Relaxed structures: P6/mmm BaAg5(11-21) on Cmcm CaSO4(001)

2 cells of BaAg5(11-21) on 5 of CaSO4(001), with [1-100] along [1-30]; the film is strained by +3.1% and −4.4% in the plane and +1.0% along its normal. The learned potential PET-MAD placed the film on the substrate, for up to three pairs of terminations. DFT then relaxed up to 6 Å on each side of the interface, with the rest of the substrate held and the rest of the film rigid, and the same atoms of each slab alone.

The strained slab of P6/mmm BaAg5(11-21) alone (50 Ag and 10 Ba atoms), relaxed in r2SCAN+rVV10:
60
Lattice="-8.7568 4.6169 0 -5.7284 -9.2339 0 0 0 24" pbc="T T F"
Ba -8.746 -3.217 6.51
Ba -1.504 -0.913 6.512
Ag -11.72 -1.503 6.647
Ag -4.476 0.804 6.649
Ag -5.679 -4.703 6.726
Ag -7.192 2.222 6.727
Ag -7.992 -6.656 6.831
Ag -12.264 -4.337 6.795
Ag -5.022 -2.029 6.796
Ag -9.507 0.269 6.832
Ag -5.316 -7.138 7.928
Ag -6.83 -0.213 7.929
Ag -13.718 -4.968 9.13
Ag -6.476 -2.66 9.13
Ag -7.715 -8.083 9.195
Ba -10.709 -6.493 9.153
Ag -7.109 -5.353 9.167
Ba -3.468 -4.187 9.154
Ag -11.48 -3.021 9.157
Ag -9.229 -1.157 9.197
Ag -4.238 -0.713 9.158
Ag -8.623 1.573 9.167
Ag -8.896 -3.578 10.38
Ag -1.653 -1.269 10.38
Ba -5.51 -7.504 11.626
Ag -8.435 -5.976 11.623
Ag -11.347 -4.421 11.632
Ag -6.272 -4.043 11.627
Ag -4.104 -2.112 11.632
Ag -10.647 -1.734 11.627
Ba -7.025 -0.579 11.626
Ag -3.405 0.574 11.627
Ag -9.949 0.95 11.623
Ag -7.787 2.882 11.627
Ag -3.653 -4.525 12.867
Ag -5.167 2.401 12.867
Ag -8.309 -7.39 14.068
Ag -6.073 -5.441 14.098
Ag -12.71 -5.064 14.077
Ba -9.081 -3.935 14.091
Ag -5.467 -2.756 14.077
Ag -12.032 -2.33 14.077
Ba -1.838 -1.627 14.091
Ag -9.823 -0.465 14.068
Ag -4.789 -0.022 14.077
Ag -7.588 1.484 14.098
Ag -5.68 -7.85 15.347
Ag -7.194 -0.925 15.347
Ag -7.509 -6.079 16.477
Ag -11.845 -3.82 16.465
Ag -9.652 -1.85 16.52
Ag -4.603 -1.512 16.465
Ag -2.41 0.459 16.52
Ag -9.023 0.846 16.477
Ag -6.881 -3.353 16.556
Ag -8.395 3.572 16.556
Ba -3.915 -4.982 16.826
Ba -5.429 1.943 16.826
Ag -9.352 -4.374 17.46
Ag -2.11 -2.066 17.46

The interface (50 Ag, 10 Ba, 30 Ca, 120 O and 30 S atoms), relaxed in r2SCAN+rVV10:
240
Lattice="-8.7568 4.6169 0 -5.7284 -9.2339 0 0 0 46.08" pbc="T T F"
O -6.519 -8.36 6.793
O -10.627 -3.744 6.793
O -5.979 -3.744 6.793
O -10.087 0.873 6.793
O -5.439 0.873 6.793
S -7.133 -7.666 7.923
O -6.846 -6.206 7.904
O -12.725 -3.164 7.91
O -8.076 -3.164 7.91
O -3.428 -3.164 7.91
S -11.241 -3.049 7.923
S -6.593 -3.049 7.923
S -1.944 -3.049 7.923
O -10.955 -1.589 7.904
O -6.306 -1.589 7.904
O -1.658 -1.589 7.904
O -7.536 1.453 7.91
O -2.888 1.453 7.91
S -6.053 1.568 7.923
O -5.766 3.028 7.904
Ca -9.239 -5.302 8.013
Ca -4.59 -5.302 8.013
Ca -8.699 -0.685 8.013
Ca -4.05 -0.685 8.013
Ca -8.159 3.932 8.013
O -6.585 -8.275 9.168
O -10.694 -3.658 9.168
O -6.045 -3.658 9.168
O -10.154 0.959 9.168
O -5.505 0.959 9.168
O -8.987 -5.573 10.281
O -4.339 -5.573 10.281
O -8.447 -0.956 10.281
O -3.799 -0.956 10.281
O -7.907 3.661 10.281
Ca -6.339 -8.547 11.457
S -8.401 -6.232 11.47
O -11.579 -6.093 11.474
O -6.93 -6.093 11.474
Ca -10.447 -3.93 11.457
Ca -5.799 -3.93 11.457
O -12.819 -3.06 11.472
O -8.171 -3.06 11.472
O -3.522 -3.06 11.472
S -12.509 -1.615 11.47
S -7.861 -1.615 11.47
S -3.213 -1.615 11.47
O -11.039 -1.476 11.474
O -6.39 -1.476 11.474
O -1.742 -1.476 11.474
Ca -9.907 0.687 11.457
Ca -5.259 0.687 11.457
O -7.631 1.557 11.472
O -2.982 1.557 11.472
S -7.321 3.002 11.47
O -8.995 -5.563 12.646
O -4.347 -5.563 12.646
O -8.455 -0.946 12.646
O -3.807 -0.946 12.646
O -7.915 3.671 12.646
O -6.57 -8.288 13.772
O -10.678 -3.671 13.772
O -6.03 -3.671 13.772
O -10.138 0.946 13.772
O -5.49 0.946 13.772
S -7.158 -7.628 14.952
O -11.499 -6.185 14.952
O -6.851 -6.185 14.952
Ca -9.223 -5.307 14.952
Ca -4.575 -5.307 14.952
O -12.735 -3.148 14.952
O -8.086 -3.148 14.952
O -3.438 -3.148 14.952
S -11.266 -3.011 14.952
S -6.618 -3.011 14.952
S -1.969 -3.011 14.952
O -10.959 -1.568 14.952
O -6.311 -1.568 14.952
O -1.662 -1.568 14.952
Ca -8.683 -0.69 14.952
Ca -4.035 -0.69 14.952
O -7.546 1.469 14.952
O -2.898 1.469 14.952
S -6.078 1.606 14.952
Ca -8.143 3.927 14.952
O -6.57 -8.288 16.132
O -10.678 -3.671 16.132
O -6.03 -3.671 16.132
O -10.138 0.946 16.132
O -5.49 0.946 16.132
O -8.995 -5.563 17.258
O -4.347 -5.563 17.258
O -8.455 -0.946 17.258
O -3.807 -0.946 17.258
O -7.915 3.671 17.258
Ca -6.342 -8.544 18.438
S -8.408 -6.223 18.438
O -11.588 -6.086 18.438
O -6.939 -6.086 18.438
Ca -10.451 -3.927 18.438
Ca -5.802 -3.927 18.438
O -12.823 -3.049 18.438
O -8.175 -3.049 18.438
O -3.526 -3.049 18.438
S -12.516 -1.606 18.438
S -7.868 -1.606 18.438
S -3.219 -1.606 18.438
O -11.048 -1.469 18.438
O -6.399 -1.469 18.438
O -1.751 -1.469 18.438
Ca -9.911 0.69 18.438
Ca -5.262 0.69 18.438
O -7.635 1.568 18.438
O -2.986 1.568 18.438
S -7.328 3.011 18.438
O -8.995 -5.563 19.617
O -4.347 -5.563 19.617
O -8.455 -0.946 19.617
O -3.807 -0.946 19.617
O -7.915 3.671 19.617
O -6.57 -8.288 20.744
O -10.678 -3.671 20.744
O -6.03 -3.671 20.744
O -10.138 0.946 20.744
O -5.49 0.946 20.744
S -7.155 -7.624 21.934
O -11.503 -6.176 21.919
O -6.843 -6.178 21.93
Ca -9.23 -5.302 21.934
Ca -4.575 -5.313 21.929
O -12.74 -3.148 21.929
O -8.102 -3.147 21.911
O -3.454 -3.142 21.907
S -11.266 -3.014 21.938
S -6.631 -3.001 21.915
S -1.984 -2.998 21.91
O -10.957 -1.566 21.936
O -6.324 -1.555 21.915
O -1.669 -1.556 21.905
Ca -8.69 -0.689 21.929
Ca -4.045 -0.669 21.889
O -7.554 1.467 21.923
O -2.901 1.48 21.929
S -6.082 1.611 21.928
Ca -8.149 3.939 21.903
O -6.569 -8.286 23.12
O -10.681 -3.672 23.128
O -6.046 -3.661 23.104
O -10.148 0.955 23.092
O -5.489 0.952 23.111
O -3.739 -0.932 24.118
O -4.352 -5.576 24.217
O -8.929 -5.496 24.247
O -8.558 -1.023 24.23
O -7.919 3.629 24.166
O -3.534 -3.043 25.321
S -3.199 -1.593 25.329
Ca -10.018 0.605 25.315
S -7.334 2.958 25.341
O -8.685 -7.64 25.383
S -8.398 -6.187 25.44
O -11.591 -6.107 25.37
Ca -5.763 -3.834 25.357
O -12.899 -3.061 25.445
O -1.715 -1.528 25.362
O -6.444 -1.393 25.379
Ca -5.209 0.675 25.421
O -7.609 1.499 25.354
Ca -6.345 -8.603 25.467
S -3.859 -6.218 25.464
O -6.916 -6.053 25.535
Ca -10.459 -3.91 25.531
O -11.133 -1.486 25.531
S -7.92 -1.534 25.476
O -8.181 -2.993 25.614
O -3.786 -0.9 26.476
O -7.972 3.563 26.533
O -9.006 -5.559 26.628
O -4.508 -5.532 26.589
O -8.492 -0.764 26.592
Ag -12.303 -4.443 28.348
Ag -5.089 -2.348 28.312
Ba -6.991 -5.337 28.662
Ba -8.309 1.782 28.738
Ag -2.506 -1.242 29.136
Ag -6.109 -8.56 29.23
Ag -3.107 -3.922 29.233
Ag -9.827 -3.551 29.182
Ag -5.439 0.263 29.179
Ag -10.549 -6.284 29.258
Ag -12.667 -1.96 29.254
Ag -7.548 -1.766 29.259
Ag -10.121 -1.106 30.372
Ag -2.953 1.17 30.372
Ag -6.2 -7.058 31.584
Ag -8.977 -5.596 31.555
Ba -11.992 -4.067 31.62
Ba -4.769 -1.836 31.577
Ag -1.131 -0.564 31.649
Ag -7.702 -0.155 31.567
Ag -10.452 1.348 31.576
Ag -3.953 -5.201 31.665
Ag -8.388 -2.903 31.661
Ag -5.471 1.675 31.673
Ag -8.079 2.238 32.844
Ag -6.584 -4.699 32.874
Ba -8.422 -7.668 34.083
Ag -4.8 -6.512 34.085
Ag -11.342 -6.134 34.089
Ag -14.255 -4.579 34.081
Ag -9.175 -4.203 34.085
Ag -4.1 -3.826 34.089
Ag -7.012 -2.271 34.081
Ag -1.932 -1.895 34.085
Ba -9.937 -0.742 34.083
Ag -6.314 0.413 34.085
Ag -11.805 -3.735 35.335
Ag -4.562 -1.427 35.335
Ag -10 -5.497 36.549
Ba -6.38 -4.335 36.531
Ag -2.757 -3.188 36.549
Ag -12.148 -1.297 36.5
Ag -4.905 1.012 36.5
Ba -7.894 2.591 36.531
Ag -5.612 -7.779 36.565
Ag -9.374 -2.805 36.559
Ag -7.126 -0.854 36.565
Ag -2.131 -0.496 36.559
Ag -8.23 -7.312 37.797
Ag -9.745 -0.386 37.797
Ag -3.654 -4.52 38.894
Ag -7.913 -2.201 38.933
Ag -0.67 0.108 38.933
Ag -5.168 2.405 38.894
Ag -5.879 -6.269 39.038
Ag -8.547 -4.875 38.983
Ag -7.394 0.656 39.038
Ag -10.062 2.05 38.983
Ba -11.638 -3.385 39.178
Ba -4.395 -1.076 39.178

The strained slab of P6/mmm BaAg5(11-21) alone (50 Ag and 10 Ba atoms), relaxed in r2SCAN+rVV10:
60
Lattice="-8.7568 4.6169 0 -5.7284 -9.2339 0 0 0 24" pbc="T T F"
Ag -12.216 -4.607 6.54
Ag -4.973 -2.297 6.54
Ba -6.789 -5.228 7.123
Ba -8.305 1.695 7.121
Ag -9.729 -3.591 7.426
Ag -2.487 -1.282 7.426
Ag -5.944 -8.676 7.545
Ag -10.381 -6.302 7.546
Ag -3.139 -3.994 7.546
Ag -12.536 -2.075 7.469
Ag -7.458 -1.749 7.544
Ag -5.293 0.235 7.468
Ag -10.064 -1.165 8.647
Ag -2.821 1.143 8.648
Ag -6.134 -7.155 9.896
Ag -8.912 -5.659 9.877
Ag -3.903 -5.296 9.937
Ba -11.938 -4.167 9.861
Ag -8.311 -2.964 9.925
Ba -4.696 -1.857 9.861
Ag -1.068 -0.656 9.925
Ag -7.649 -0.229 9.896
Ag -10.427 1.266 9.878
Ag -5.417 1.63 9.936
Ag -6.507 -4.753 11.126
Ag -8.022 2.172 11.127
Ba -8.363 -7.734 12.367
Ag -4.741 -6.578 12.368
Ag -11.283 -6.2 12.373
Ag -14.196 -4.645 12.364
Ag -9.116 -4.269 12.368
Ag -4.041 -3.892 12.373
Ag -6.953 -2.336 12.364
Ag -1.873 -1.961 12.368
Ba -9.877 -0.808 12.367
Ag -6.255 0.348 12.368
Ag -11.746 -3.801 13.619
Ag -4.503 -1.493 13.619
Ag -5.553 -7.845 14.848
Ag -9.941 -5.563 14.833
Ba -6.321 -4.4 14.814
Ag -2.698 -3.254 14.833
Ag -9.315 -2.87 14.843
Ag -12.089 -1.363 14.784
Ag -7.067 -0.919 14.848
Ag -2.072 -0.562 14.843
Ag -4.846 0.946 14.784
Ba -7.835 2.525 14.814
Ag -8.171 -7.377 16.081
Ag -9.685 -0.452 16.081
Ag -3.595 -4.586 17.177
Ag -7.854 -2.266 17.216
Ag -0.611 0.042 17.216
Ag -5.109 2.34 17.177
Ag -5.82 -6.335 17.322
Ag -8.488 -4.941 17.267
Ag -7.335 0.59 17.322
Ag -10.003 1.984 17.267
Ba -11.579 -3.451 17.461
Ba -4.336 -1.142 17.461
